Relaxed structures: F-43m YNiSb(100) on Fm-3m Xe(100)

2 cells of YNiSb(100) on 2 of Xe(100), with [001] along [001]; the film is strained by −3.0% and −3.0% in the plane and +1.7% along its normal. The learned potential PET-MAD placed the film on the substrate, for up to three pairs of terminations. DFT then relaxed up to 6 Å on each side of the interface, with the rest of the substrate held and the rest of the film rigid, and the same atoms of each slab alone.

The interface (14 Ni, 14 Sb, 12 Xe and 14 Y atoms), relaxed in r2SCAN+rVV10:
54
Lattice="4.3282 4.3282 0 -4.3282 4.3282 0 0 0 53.76" pbc="T T F"
Xe 2.141 2.17 7.218
Xe 2.141 6.498 7.218
Xe -0.011 4.323 10.376
Xe 4.317 4.323 10.376
Xe -2.164 2.164 13.496
Xe 2.164 2.164 13.496
Xe 0 0 16.556
Xe 0 4.328 16.556
Xe 2.155 2.169 19.634
Xe 2.156 6.494 19.633
Xe -4.311 4.336 22.615
Xe -0.048 4.338 22.616
Ni -2.158 4.356 24.714
Sb -2.165 2.214 26.036
Sb 2.164 2.171 26.035
Y 0.083 4.356 26.089
Y 4.246 4.356 26.087
Ni 0 2.192 27.686
Ni -0.001 6.521 27.686
Sb -0.012 0.029 29.266
Y -2.165 2.204 29.26
Y 2.163 2.181 29.259
Sb 0.011 4.356 29.267
Ni -2.165 4.357 30.859
Ni 2.164 4.357 30.859
Y -0.001 0.029 32.463
Sb -2.165 2.193 32.463
Sb 2.163 2.193 32.463
Y -0.001 4.357 32.463
Ni -0.001 2.193 34.067
Ni -0.001 6.521 34.067
Sb -0.001 0.029 35.672
Y -2.165 2.193 35.672
Y 2.163 2.193 35.672
Sb -0.001 4.357 35.672
Ni -2.165 4.357 37.276
Ni 2.164 4.357 37.276
Y -0.001 0.029 38.88
Sb -2.165 2.193 38.88
Sb 2.163 2.193 38.88
Y -0.001 4.357 38.88
Ni -0.001 2.193 40.484
Ni -0.001 6.521 40.484
Sb 0 0.037 42.072
Y -2.169 2.195 42.068
Y 2.17 2.194 42.069
Sb 0.001 4.352 42.072
Ni -2.164 4.359 43.657
Ni 2.164 4.359 43.656
Y 0.002 0.113 45.266
Sb -2.179 2.197 45.279
Sb 2.179 2.199 45.279
Y 0.001 4.283 45.267
Ni -0.001 6.52 46.552

The strained slab of F-43m YNiSb(100) alone (14 Ni, 14 Sb and 14 Y atoms), relaxed in r2SCAN+rVV10:
42
Lattice="4.3282 4.3282 0 -4.3282 4.3282 0 0 0 35.84" pbc="T T F"
Ni -2.165 4.359 7.065
Sb -2.166 2.211 8.307
Sb 2.163 2.178 8.306
Y 0.091 4.359 8.315
Y 4.234 4.359 8.315
Ni -0.001 2.194 9.938
Ni -0.001 6.523 9.938
Sb -0.013 0.03 11.509
Y -2.166 2.205 11.518
Y 2.163 2.183 11.518
Sb 0.01 4.358 11.509
Ni -2.165 4.358 13.11
Ni 2.163 4.358 13.11
Y -0.001 0.03 14.714
Sb -2.165 2.194 14.714
Sb 2.163 2.194 14.714
Y -0.001 4.358 14.714
Ni -0.001 2.194 16.318
Ni -0.001 6.522 16.318
Sb -0.001 0.03 17.922
Y -2.165 2.194 17.922
Y 2.163 2.194 17.922
Sb -0.001 4.358 17.922
Ni -2.165 4.358 19.526
Ni 2.163 4.358 19.526
Y -0.001 0.03 21.131
Sb -2.165 2.194 21.131
Sb 2.163 2.194 21.131
Y -0.001 4.358 21.131
Ni -0.001 2.194 22.735
Ni -0.001 6.522 22.735
Sb -0.001 0.038 24.323
Y -2.169 2.196 24.319
Y 2.169 2.195 24.319
Sb 0 4.353 24.323
Ni -2.164 4.36 25.907
Ni 2.163 4.36 25.906
Y 0.002 0.114 27.517
Sb -2.179 2.198 27.53
Sb 2.178 2.2 27.53
Y 0 4.284 27.518
Ni -0.002 6.521 28.802
